Relaxed structures: Cmcm Gd3NbO7(100) on F-43m ZnTe(110)

1 cell of Gd3NbO7(100) on 3 of ZnTe(110), with [001] along [1-1-2]; the film is strained by +0.0% and −0.8% in the plane and +1.1% along its normal. The learned potential PET-MAD placed the film on the substrate, for up to three pairs of terminations. DFT then relaxed up to 6 Å on each side of the interface, with the rest of the substrate held and the rest of the film rigid, and the same atoms of each slab alone.

The interface (30 Gd, 10 Nb, 70 O, 27 Te and 27 Zn atoms), relaxed in r2SCAN+rVV10:
164
Lattice="4.303 6.0853 0 -8.606 6.0853 0 0 0 51.2" pbc="T T F"
Te -2.155 4.4 6.541
Te 2.148 4.4 6.541
Te -2.155 10.485 6.541
Zn -4.308 5.62 7.269
Zn -0.005 5.62 7.269
Zn -4.308 11.705 7.269
Zn -2.153 3.059 8.801
Zn 2.15 3.059 8.801
Zn -2.153 9.144 8.801
Te -0.003 1.528 8.906
Te -4.306 7.613 8.906
Te -0.003 7.614 8.906
Te -2.151 4.547 11.01
Te 2.152 4.547 11.01
Te -2.151 10.633 11.01
Zn -4.302 6.075 11.053
Zn 0.001 6.075 11.053
Zn -4.302 12.16 11.053
Te 0 1.521 13.176
Zn -2.151 3.043 13.176
Zn 2.151 3.043 13.176
Te -4.303 7.607 13.176
Te 0 7.607 13.176
Zn -2.151 9.128 13.176
Zn 0 0 15.327
Te -6.454 4.564 15.327
Te -2.151 4.564 15.327
Te 2.151 4.564 15.327
Zn -4.303 6.085 15.327
Zn 0 6.085 15.327
Te 0 1.521 17.479
Zn -2.151 3.043 17.479
Zn 2.151 3.043 17.479
Te -4.303 7.607 17.479
Te 0 7.607 17.479
Zn -2.151 9.128 17.479
Te -6.467 4.586 19.562
Te -2.175 4.59 19.59
Zn -4.332 6.11 19.623
Zn -0.014 0.031 19.668
Te 2.151 4.564 19.669
Zn 0.004 6.08 19.65
Zn -2.097 9.022 21.577
Zn -2.136 3.042 21.691
Te -4.369 7.717 21.732
Te 0.027 7.556 21.85
Te -0.002 1.532 21.851
Zn 2.044 3.216 21.955
Zn -4.281 5.727 23.337
Te -2.231 10.617 23.623
Te -2.16 4.428 23.874
Zn 0.023 0.032 24.091
Zn -0.14 6.121 24.121
Te 2.113 4.653 24.191
O -7.834 6.977 25.579
Gd 0.028 2.858 25.926
O -0.664 6.917 25.86
Gd -0.985 9.226 26.026
O -1.947 2.176 26.664
O -3.726 4.476 26.662
O -2.451 9.962 27.404
O -0.94 4.502 27.524
O 1.401 2.758 27.579
Gd -6.986 6.374 27.576
Nb -2.661 3.451 27.814
Nb -0.541 6.434 27.761
O -4.947 7.227 27.92
O -0.027 8.346 27.943
Gd -4.884 9.448 28.069
O -4.662 11.65 28.059
O 0.811 5.891 28.922
O -1.926 6.894 28.858
O -1.677 2.614 29.41
O -3.652 4.266 29.428
Gd 0.41 3.581 29.456
Gd -1.481 9.344 29.482
Gd 2.914 6.443 29.732
Gd -4.029 6.476 29.736
O 2.559 3.924 30.047
O -3.649 8.936 30.016
O -6.155 5.406 30.076
O 0.75 1.432 30.151
Gd -2.682 3.426 31.348
O -0.453 4.184 31.497
O -2.74 5.817 31.503
Nb -7.015 6.442 31.491
O 1.672 7.116 31.508
O -5.331 7.541 31.509
O -0.629 8.728 31.484
O -4.359 11.433 31.5
Nb -4.851 9.474 31.552
Gd -0.534 6.451 31.847
O 0.688 1.297 33.031
O 2.547 3.968 32.955
O -6.06 5.513 33.037
O -3.616 8.933 32.956
Gd 2.817 6.323 33.253
Gd -3.895 6.573 33.252
Gd 0.378 3.484 33.515
Gd -1.454 9.413 33.516
O 0.651 5.851 33.792
O -1.728 7.041 33.796
O -1.752 2.373 33.905
O -3.612 4.44 33.906
Gd -6.988 6.441 35.02
Nb -2.703 3.392 35.229
O 1.508 2.767 35.266
O -1.027 4.496 35.273
O 3.744 5.718 35.264
Nb -0.545 6.428 35.266
O -4.816 7.181 35.263
O -0.043 8.386 35.27
Gd -4.848 9.491 35.304
O -2.577 10.139 35.267
O 0.687 5.89 36.711
O -1.756 7.01 36.71
O -1.757 2.471 36.792
O -3.615 4.34 36.786
Gd 0.408 3.53 37.007
Gd -1.486 9.366 37.008
Gd 2.848 6.37 37.271
Gd -3.925 6.527 37.27
O -3.652 8.894 37.547
O 2.575 3.998 37.552
O 0.691 1.397 37.661
O -6.055 5.416 37.66
Gd -2.686 3.399 38.775
O -0.513 4.138 39.019
O -2.795 5.809 39.021
Nb -7.005 6.435 38.984
O 1.726 7.096 39.022
O -5.33 7.538 39.028
O -0.559 8.761 39.019
Nb -4.848 9.47 39.021
O -4.346 11.429 39.025
Gd -0.545 6.449 39.059
O 2.482 3.879 40.448
O -3.577 9.043 40.425
O 0.691 1.32 40.522
O -6.104 5.46 40.483
Gd 2.807 6.224 40.757
Gd -3.822 6.663 40.822
Gd 0.365 3.5 40.986
Gd -1.443 9.411 41.038
O -1.616 7.125 41.059
O 0.63 5.838 41.209
O -1.819 2.327 41.356
O -3.688 4.496 41.583
Gd -7.012 6.36 42.351
O -5.084 7.37 42.388
O -1.051 4.469 42.542
O 3.811 5.634 42.553
Nb -2.72 3.279 42.651
Nb -0.567 6.461 42.706
Gd -5.036 9.513 42.813
O -0.109 8.403 42.92
O -2.433 10.162 42.906
O 1.244 2.829 43.063
O -2.165 6.768 43.663
O 0.47 5.853 44.182
O -2.106 3.117 44.425
Gd -0.042 3.813 44.369
Gd -2.319 8.758 44.463
O -4.258 9.098 44.778

The strained slab of Cmcm Gd3NbO7(100) alone (30 Gd, 10 Nb and 70 O atoms), relaxed in r2SCAN+rVV10:
110
Lattice="4.303 6.0853 0 -8.606 6.0853 0 0 0 32" pbc="T T F"
O -7.552 6.903 6.329
Gd 0.118 2.589 6.645
O -1.017 6.912 6.742
Gd -1.065 9.114 6.756
O -3.6 4.215 7.018
O -1.817 2.043 7.451
O -2.44 9.961 8.12
O 1.463 2.807 8.279
O -1.002 4.491 8.28
Gd -6.892 6.329 8.315
Nb -2.667 3.394 8.446
Nb -0.63 6.408 8.514
O -4.848 7.229 8.636
O -0.065 8.366 8.612
Gd -4.861 9.459 8.844
O -4.593 11.641 8.795
O 0.894 5.873 9.467
O -1.806 6.914 9.85
O -3.624 4.312 10.004
O -1.691 2.61 10.111
Gd 0.402 3.598 10.145
Gd -1.457 9.355 10.222
Gd 2.907 6.461 10.405
Gd -3.996 6.503 10.49
O 0.765 1.451 10.85
O 2.552 3.928 10.772
O -6.12 5.418 10.822
O -3.63 8.961 10.755
Gd -2.668 3.426 12.033
O -0.444 4.205 12.19
Nb -7.007 6.482 12.204
O 1.655 7.103 12.199
O -5.331 7.565 12.23
O -0.6 8.77 12.205
O -4.364 11.458 12.211
O -2.767 5.765 12.251
Nb -4.853 9.524 12.278
Gd -0.56 6.47 12.543
O 0.677 1.32 13.747
O 2.536 3.99 13.671
O -3.628 8.955 13.672
O -6.072 5.536 13.753
Gd 2.806 6.346 13.97
Gd -3.907 6.596 13.968
Gd 0.367 3.507 14.231
Gd -1.466 9.435 14.232
O 0.64 5.874 14.508
O -1.74 7.064 14.513
O -1.764 2.395 14.621
O -3.623 4.463 14.622
Gd -7 6.464 15.736
Nb -2.714 3.415 15.945
O 1.497 2.789 15.982
O -1.039 4.518 15.989
O 3.733 5.741 15.98
Nb -0.557 6.45 15.982
O -4.828 7.203 15.98
O -0.055 8.409 15.986
Gd -4.86 9.514 16.02
O -2.588 10.162 15.983
O 0.675 5.912 17.427
O -1.767 7.033 17.426
O -1.769 2.493 17.508
O -3.626 4.363 17.502
Gd 0.396 3.553 17.723
Gd -1.497 9.388 17.725
Gd 2.837 6.393 17.987
Gd -3.936 6.549 17.987
O 2.563 4.021 18.268
O -3.663 8.916 18.264
O 0.68 1.42 18.378
O -6.067 5.438 18.376
Gd -2.697 3.421 19.491
O -0.525 4.16 19.735
O -2.806 5.832 19.737
Nb -7.017 6.457 19.701
O 1.715 7.119 19.738
O -5.342 7.561 19.744
O -0.57 8.784 19.735
Nb -4.859 9.493 19.737
O -4.358 11.452 19.742
Gd -0.557 6.471 19.775
O -3.588 9.065 21.141
O 0.679 1.343 21.238
O 2.471 3.902 21.164
O -6.115 5.483 21.2
Gd 2.795 6.246 21.474
Gd -3.834 6.685 21.539
Gd 0.353 3.522 21.702
O -1.628 7.147 21.775
Gd -1.454 9.434 21.755
O 0.619 5.861 21.925
O -1.831 2.35 22.072
O -3.7 4.519 22.299
Gd -7.023 6.382 23.067
O -5.096 7.393 23.104
O -1.063 4.492 23.259
O 3.8 5.656 23.269
Nb -2.731 3.302 23.367
Nb -0.579 6.484 23.422
Gd -5.048 9.535 23.529
O -0.121 8.425 23.636
O -2.445 10.184 23.623
O 1.232 2.851 23.779
O -2.177 6.79 24.38
O 0.459 5.875 24.898
O -2.118 3.14 25.141
Gd -0.053 3.836 25.085
Gd -2.33 8.781 25.179
O -4.27 9.12 25.494

The interface (30 Gd, 10 Nb, 70 O, 27 Te and 27 Zn atoms), relaxed in r2SCAN+rVV10:
164
Lattice="4.303 6.0853 0 -8.606 6.0853 0 0 0 50.4" pbc="T T F"
Te -2.155 4.4 6.632
Te 2.148 4.4 6.632
Te -2.155 10.485 6.632
Zn -4.308 5.62 7.36
Zn -0.005 5.62 7.36
Zn -4.308 11.705 7.36
Zn -2.153 3.059 8.893
Zn 2.15 3.059 8.893
Zn -2.153 9.144 8.893
Te -0.003 1.528 8.998
Te -4.306 7.613 8.998
Te -0.003 7.614 8.998
Te -2.151 4.547 11.101
Te 2.152 4.547 11.101
Zn -4.302 6.075 11.145
Zn 0.001 6.075 11.145
Te -2.151 10.633 11.101
Zn -4.302 12.16 11.145
Te 0 1.521 13.268
Zn -2.151 3.043 13.268
Zn 2.151 3.043 13.268
Te -4.303 7.607 13.268
Te 0 7.607 13.268
Zn -2.151 9.128 13.268
Zn 0 0 15.419
Te -6.454 4.564 15.419
Te -2.151 4.564 15.419
Te 2.151 4.564 15.419
Zn -4.303 6.085 15.419
Zn 0 6.085 15.419
Te 0 1.521 17.57
Zn -2.151 3.043 17.57
Zn 2.151 3.043 17.57
Te -4.303 7.607 17.57
Te 0 7.607 17.57
Zn -2.151 9.128 17.57
Te -2.11 4.626 19.583
Te -6.416 4.619 19.701
Zn -4.236 6.139 19.747
Zn -4.334 12.091 19.668
Te 2.075 4.552 19.768
Zn -0.032 6.239 19.86
Zn -2.409 3.158 21.678
Zn -6.362 8.817 21.657
Zn -2.131 9.145 21.791
Te -0.161 1.521 21.862
Te -4.172 7.496 21.966
Te -0.016 7.629 22.101
Zn -4.435 11.589 23.317
Te -1.816 4.801 23.529
Te -6.38 4.873 24.06
Te -5.98 9.726 24.232
Zn -3.834 4.915 25.036
Gd -0.443 2.796 25.476
Gd -2.005 8.17 25.522
Zn 1.967 5.484 25.911
O -4.384 3.303 26.001
O 2.061 7.422 25.995
O 0.139 4.91 26.291
O -2.738 6.066 26.304
O 0.746 1.785 27.024
O -3.187 9.086 27.069
O -1.772 3.521 27.268
O -0.711 7.321 27.301
Nb 0.947 8.399 27.283
O 3.086 4.771 27.408
Gd -7.614 5.441 27.506
Nb -1.306 5.431 27.456
O -5.597 6.282 27.522
Gd -5.525 8.475 27.534
O -4.253 3.292 28.815
O 1.868 7.534 28.833
Gd -0.311 2.516 28.997
O -0.114 4.829 28.978
O -2.335 6.05 29.023
Gd -2.098 8.358 29.028
Gd 2.088 5.316 29.338
Gd -4.529 5.524 29.281
O 1.891 2.895 29.517
O -4.297 8.009 29.549
O 0.091 0.335 29.578
O -2.492 10.539 29.567
Gd -3.356 2.399 30.915
O -1.157 3.07 31.02
Nb -7.673 5.431 31.046
O -5.994 6.531 31.011
O -1.249 7.799 31.03
O -5.032 10.424 31.018
O -3.466 4.703 31.073
Gd -1.211 5.431 31.126
O 1.038 6.167 31.08
Nb -5.509 8.459 31.075
O 1.874 2.953 32.475
O -4.289 7.918 32.474
O 0.016 0.287 32.556
O -2.43 10.588 32.55
Gd 2.154 5.312 32.771
Gd -4.559 5.563 32.773
Gd -0.287 2.473 33.035
Gd -2.12 8.401 33.035
O -0.013 4.845 33.316
O -2.393 6.034 33.312
O -4.292 3.427 33.424
O 1.87 7.445 33.425
Gd -7.662 5.444 34.539
Nb -3.342 2.408 34.749
O 0.835 1.746 34.786
O -1.698 3.499 34.789
O 3.075 4.705 34.783
Nb -1.196 5.458 34.785
O -5.486 6.167 34.783
O -0.714 7.39 34.792
Gd -5.499 8.48 34.823
O -3.25 9.119 34.785
O 0.014 4.875 36.229
O -2.429 5.996 36.23
O -4.287 3.329 36.311
O 1.873 7.545 36.305
Gd -0.256 2.52 36.528
Gd -2.149 8.355 36.526
Gd 2.183 5.359 36.79
Gd -4.59 5.516 36.79
O 1.91 2.992 37.067
O -4.316 7.887 37.071
O 0.011 0.385 37.18
O -2.433 10.488 37.181
Gd -3.359 2.402 38.294
O -1.183 3.124 38.539
O -3.468 4.789 38.541
Nb -7.645 5.451 38.504
O 1.053 6.076 38.54
O -6.001 6.542 38.545
O -1.228 7.748 38.538
Nb -5.499 8.501 38.54
O -5.017 10.433 38.548
Gd -1.196 5.437 38.578
O 0.073 0.345 40.038
O 1.844 2.83 39.986
O -4.251 8.04 39.986
O -2.486 10.53 40.035
Gd 2.082 5.396 40.359
Gd -4.482 5.477 40.362
Gd -0.383 2.507 40.508
Gd -2.026 8.366 40.508
O -0.049 4.817 40.703
O -2.352 6.056 40.705
O -4.294 3.349 40.847
O 1.89 7.519 40.857
Gd -7.66 5.442 41.86
Gd -5.505 8.478 41.858
O 3.229 4.569 42.028
O -5.631 6.302 42.029
O -1.742 3.539 42.203
O -0.67 7.342 42.203
Nb -1.195 5.439 42.312
Nb -3.354 2.397 42.401
O 0.747 1.795 42.514
O -3.159 9.063 42.514
O 0.032 4.784 43.593
O -2.417 6.079 43.61
O -4.434 3.234 43.73
O 2.024 7.638 43.73
Gd -0.509 2.724 43.855
Gd -1.9 8.146 43.857

The strained slab of Cmcm Gd3NbO7(100) alone (30 Gd, 10 Nb and 70 O atoms), relaxed in r2SCAN+rVV10:
110
Lattice="4.303 6.0853 0 -8.606 6.0853 0 0 0 32" pbc="T T F"
Gd -0.53 2.72 6.843
Gd -1.901 8.235 6.841
O -4.4 3.352 7.073
O -0.003 4.803 7.089
O -2.419 6.148 7.08
O 1.97 7.602 7.075
O 0.742 1.8 8.219
O -3.175 9.151 8.218
Nb -3.367 2.435 8.356
Nb -1.215 5.478 8.39
O -1.75 3.569 8.514
O -0.681 7.387 8.514
O 3.192 4.653 8.695
O -5.623 6.302 8.694
Gd -7.671 5.48 8.886
Gd -5.516 8.52 8.879
O -4.306 3.337 9.994
O -0.045 4.905 9.984
O -2.391 6.051 9.976
O 1.874 7.619 9.995
Gd -0.341 2.612 10.233
Gd -2.09 8.343 10.232
Gd 2.074 5.419 10.436
Gd -4.506 5.536 10.436
O 0.099 0.416 10.799
O 1.86 2.908 10.76
O -4.291 8.046 10.76
O -2.533 10.539 10.799
Gd -3.367 2.435 12.027
O -1.162 3.143 12.216
O -5.997 6.571 12.213
O -1.268 7.809 12.213
O -5.037 10.471 12.214
O -3.45 4.759 12.256
Nb -7.666 5.48 12.263
Gd -1.213 5.477 12.32
O 1.023 6.196 12.257
Nb -5.517 8.524 12.287
O 1.865 2.993 13.674
O -4.298 7.958 13.673
O -2.439 10.628 13.749
O 0.007 0.327 13.755
Gd 2.145 5.352 13.97
Gd -4.568 5.603 13.972
Gd -0.296 2.513 14.235
Gd -2.129 8.441 14.234
O -0.022 4.884 14.515
O -2.402 6.074 14.511
O -4.301 3.467 14.624
O 1.861 7.485 14.625
Gd -7.671 5.484 15.738
Nb -3.351 2.448 15.948
O 0.826 1.786 15.985
O -1.707 3.539 15.989
O 3.065 4.745 15.982
Nb -1.206 5.498 15.984
O -5.495 6.207 15.983
O -0.723 7.43 15.992
Gd -5.508 8.52 16.022
O -3.259 9.159 15.984
O 0.005 4.915 17.429
O -2.438 6.036 17.43
O -4.296 3.369 17.511
O 1.864 7.585 17.505
Gd -0.265 2.56 17.727
Gd -2.158 8.395 17.726
Gd 2.174 5.399 17.989
Gd -4.599 5.555 17.99
O 1.901 3.032 18.266
O -4.325 7.927 18.27
O 0.002 0.425 18.379
O -2.442 10.528 18.38
Gd -3.368 2.442 19.494
O -1.192 3.164 19.738
O -3.477 4.829 19.741
Nb -7.654 5.491 19.703
O 1.044 6.116 19.74
O -6.01 6.582 19.744
O -1.237 7.788 19.737
Nb -5.509 8.541 19.739
O -5.026 10.472 19.747
Gd -1.205 5.477 19.778
O 0.064 0.385 21.238
O 1.835 2.87 21.186
O -4.26 8.08 21.185
O -2.495 10.57 21.235
Gd 2.073 5.436 21.558
Gd -4.491 5.517 21.561
Gd -0.392 2.547 21.707
Gd -2.035 8.406 21.707
O -0.058 4.857 21.903
O -2.361 6.096 21.904
O -4.303 3.389 22.047
O 1.881 7.558 22.056
Gd -7.669 5.482 23.059
Gd -5.514 8.518 23.058
O 3.22 4.609 23.227
O -5.64 6.342 23.229
O -1.751 3.579 23.403
O -0.679 7.382 23.402
Nb -1.204 5.479 23.511
Nb -3.363 2.436 23.601
O 0.738 1.835 23.713
O -3.168 9.103 23.713
O 0.023 4.824 24.792
O -2.427 6.119 24.809
O -4.443 3.274 24.929
O 2.015 7.678 24.929
Gd -0.518 2.764 25.054
Gd -1.91 8.185 25.056

The interface (30 Gd, 10 Nb, 70 O, 27 Te and 27 Zn atoms), relaxed in r2SCAN+rVV10:
164
Lattice="4.303 6.0853 0 -8.606 6.0853 0 0 0 51.2" pbc="T T F"
Te -2.155 4.4 6.874
Te 2.148 4.4 6.874
Te -2.155 10.485 6.874
Zn -4.308 5.62 7.602
Zn -0.005 5.62 7.602
Zn -4.308 11.705 7.602
Zn -2.153 3.059 9.135
Zn 2.15 3.059 9.135
Zn -2.153 9.144 9.135
Te -0.003 1.528 9.239
Te -4.306 7.613 9.239
Te -0.003 7.614 9.239
Te -2.151 4.547 11.343
Te 2.152 4.547 11.343
Te -2.151 10.633 11.343
Zn -4.302 6.075 11.386
Zn 0.001 6.075 11.386
Zn -4.302 12.16 11.386
Te 0 1.521 13.509
Zn -2.151 3.043 13.509
Zn 2.151 3.043 13.509
Te -4.303 7.607 13.509
Te 0 7.607 13.509
Zn -2.151 9.128 13.509
Zn 0 0 15.661
Te -6.454 4.564 15.661
Te -2.151 4.564 15.661
Te 2.151 4.564 15.661
Zn -4.303 6.085 15.661
Zn 0 6.085 15.661
Te 0 1.521 17.812
Zn -2.151 3.043 17.812
Zn 2.151 3.043 17.812
Te -4.303 7.607 17.812
Te 0 7.607 17.812
Zn -2.151 9.128 17.812
Te -2.12 4.617 19.856
Te 2.082 4.665 19.889
Zn -0.001 0.018 20.024
Zn -4.302 6.096 19.954
Te -2.149 10.64 20.02
Zn -0.03 6.247 20.096
Zn -2.144 3.057 21.97
Zn 1.941 3.164 21.977
Te -4.441 7.824 21.999
Zn -2.082 9.094 22.185
Te -0.053 1.439 22.27
Te 0.102 7.651 22.377
Te -2.09 5.216 23.441
Zn -4.554 5.702 23.458
Te 2.013 4.304 24.302
Zn 4.006 5.836 24.486
Te -2.202 10.546 24.537
Zn 0.544 6.385 25.205
Gd -6.764 7.49 25.894
O -0.232 0.842 26.129
Gd -2.348 3.948 26.076
O 1.444 7.807 26.192
O -0.388 5.2 26.437
O 1.358 2.698 27.439
O -3.561 4.906 27.501
O 2.103 5.428 27.646
O -5.801 6.545 27.581
O -3.773 9.601 27.64
Nb -1.61 1.171 27.655
O -1.171 3.153 27.796
Nb 0.51 4.32 27.942
O -1.522 8.083 27.88
Gd -3.612 7.383 28.048
Gd -1.652 10.292 27.965
O -0.344 0.662 29.035
O 1.564 7.818 29.18
O -0.463 5.195 29.329
Gd -4.951 10.512 29.291
Gd -2.521 4.154 29.484
Gd -6.855 7.499 29.525
O 1.517 3.681 29.618
Gd -0.626 7.429 29.747
O -4.645 8.291 29.939
O -4.678 3.766 30.01
O -2.837 6.375 29.987
O -2.762 10.958 29.971
Gd -1.542 1.233 31.347
O 0.677 1.87 31.402
O 2.909 5.091 31.445
O -2.086 8.482 31.44
O -1.625 3.548 31.453
Nb -5.916 4.348 31.457
O -5.36 6.231 31.463
O 0.536 6.654 31.495
Nb -3.743 7.362 31.506
Gd 0.619 4.327 31.595
O -2.797 6.398 32.889
O -4.668 8.328 32.888
O -4.692 3.758 32.97
O -2.77 10.971 32.964
Gd -6.798 7.288 33.186
Gd -0.666 7.448 33.185
Gd -2.53 4.201 33.449
Gd -4.935 10.534 33.448
O 1.53 3.402 33.725
O -0.385 5.249 33.729
O -0.295 0.743 33.838
O 1.44 7.892 33.839
Gd -5.876 4.323 34.953
Nb -1.572 1.299 35.162
O -1.091 3.212 35.203
Nb 0.588 4.338 35.199
O -3.589 5.016 35.2
O 2.249 5.437 35.206
O -5.919 6.616 35.197
Gd -3.735 7.374 35.237
O -1.546 8.114 35.196
O -3.882 9.708 35.199
O 1.506 3.356 36.644
O -0.365 5.285 36.643
O -0.389 0.715 36.725
O 1.533 7.928 36.719
Gd -2.495 4.246 36.941
Gd -4.969 10.491 36.94
Gd -6.833 7.243 37.204
Gd -0.632 7.492 37.203
O -2.773 6.445 37.48
O -4.688 8.292 37.484
O -4.598 3.785 37.593
O -2.863 10.935 37.594
Gd -1.573 1.28 38.708
Nb -5.875 4.341 38.917
O 0.714 1.974 38.955
O -1.616 3.573 38.952
Gd 0.568 4.331 38.992
O 2.757 5.071 38.952
O -5.394 6.255 38.958
O 0.421 6.665 38.954
Nb -3.715 7.381 38.954
O -2.054 8.48 38.961
O -4.688 3.869 40.435
O -4.565 8.473 40.353
O -2.838 11.005 40.444
O -2.904 6.408 40.532
O -0.629 0.894 40.824
Gd -0.651 7.254 40.755
Gd -6.936 7.353 40.763
O -0.446 5.089 40.911
Gd -5.019 10.643 40.875
Gd -2.545 4.134 41.131
O 1.547 3.441 41.19
O 1.276 7.995 41.751
Gd -5.934 4.466 42.303
Gd -3.785 7.67 42.303
O 2.339 5.507 42.428
O -5.586 6.611 42.362
Nb -1.164 1.369 42.644
O -1.625 8.281 42.599
O -0.979 3.274 42.721
Nb 0.575 4.5 42.692
O -4.021 9.783 42.988
O -3.893 4.219 43.109
O 0.332 0.47 43.285
O -0.201 6.052 43.322
Gd 0.32 8.206 43.716
O 1.483 3.84 44.209
Gd 3.327 4.927 44.228
O 2.225 7.215 44.336

The strained slab of Cmcm Gd3NbO7(100) alone (30 Gd, 10 Nb and 70 O atoms), relaxed in r2SCAN+rVV10:
110
Lattice="4.303 6.0853 0 -8.606 6.0853 0 0 0 32" pbc="T T F"
Gd -6.962 7.502 6.729
Gd -2.302 4.214 6.866
O -2.833 2.103 7.039
O -0.513 5.415 7.09
O -0.29 0.979 7.157
O 1.38 3.375 7.155
O -3.642 5.137 8.19
Nb -1.715 1.419 8.374
Nb 0.509 4.558 8.425
O -5.928 6.76 8.417
O -3.756 9.804 8.378
O -1.154 3.375 8.539
O 2.056 5.678 8.52
O -1.577 8.268 8.702
Gd -5.957 4.355 8.875
Gd -3.662 7.594 8.867
O 1.483 3.523 9.948
O -0.421 0.843 9.964
O -2.768 2.002 10.009
O -0.384 5.357 10.037
Gd -5.044 10.671 10.008
Gd -2.462 4.33 10.257
Gd -6.9 7.464 10.476
Gd -0.596 7.536 10.509
O -4.64 8.459 10.743
O -4.668 3.976 10.799
O -2.865 6.521 10.756
O -2.816 11.04 10.784
Gd -1.561 1.367 12.006
O 0.652 2.091 12.233
O -1.646 3.708 12.208
O 2.817 5.147 12.156
O -5.418 6.393 12.222
O -2.074 8.607 12.216
Nb -5.909 4.466 12.258
Gd 0.599 4.454 12.276
O 0.528 6.787 12.274
Nb -3.751 7.509 12.282
O -4.704 3.89 13.749
O -7.086 5.018 13.743
O -2.81 6.531 13.668
O -4.681 8.46 13.667
Gd -6.811 7.421 13.965
Gd -0.678 7.581 13.963
Gd -2.542 4.333 14.228
Gd -4.948 10.666 14.227
O 1.518 3.535 14.504
O -0.397 5.381 14.508
O -0.307 0.875 14.617
O 1.427 8.024 14.618
Gd -5.888 4.455 15.732
Nb -1.585 1.431 15.941
O -1.104 3.344 15.982
Nb 0.576 4.47 15.977
O -3.601 5.149 15.979
O 2.236 5.569 15.985
O -5.932 6.748 15.976
Gd -3.747 7.506 16.016
O -1.558 8.246 15.975
O -3.895 9.84 15.978
O 1.493 3.488 17.423
O -0.378 5.418 17.422
O -0.401 0.847 17.504
O -2.783 1.975 17.498
Gd -2.508 4.378 17.72
Gd -4.981 10.623 17.719
Gd -6.845 7.376 17.983
Gd -0.645 7.624 17.982
O -2.785 6.577 18.259
O -4.7 8.424 18.263
O -4.61 3.918 18.372
O -2.876 11.067 18.373
Gd -1.585 1.413 19.487
O 0.702 2.106 19.734
O -1.629 3.705 19.731
Nb -5.888 4.474 19.696
O 2.745 5.204 19.73
O -5.407 6.387 19.737
O 0.408 6.798 19.733
Nb -3.727 7.513 19.733
O -2.067 8.612 19.74
Gd 0.556 4.464 19.771
O -4.578 8.606 21.132
O -4.7 4.001 21.214
O -2.85 11.137 21.223
O -2.916 6.54 21.311
Gd -0.663 7.386 21.535
Gd -6.948 7.485 21.542
O -0.641 1.026 21.603
O -0.458 5.221 21.69
Gd -5.032 10.775 21.654
Gd -2.558 4.266 21.91
O 1.534 3.573 21.969
O 1.263 8.127 22.53
Gd -5.947 4.598 23.082
O -5.599 6.743 23.141
Gd -3.797 7.802 23.082
O 2.327 5.639 23.207
Nb -1.176 1.501 23.423
O -1.637 8.413 23.378
O -0.991 3.406 23.5
Nb 0.562 4.632 23.471
O -4.034 9.915 23.767
O -3.906 4.351 23.888
O 0.32 0.602 24.064
O -0.213 6.184 24.101
Gd 0.308 8.338 24.495
O 1.47 3.973 24.988
Gd 3.314 5.06 25.007
O 2.213 7.347 25.115
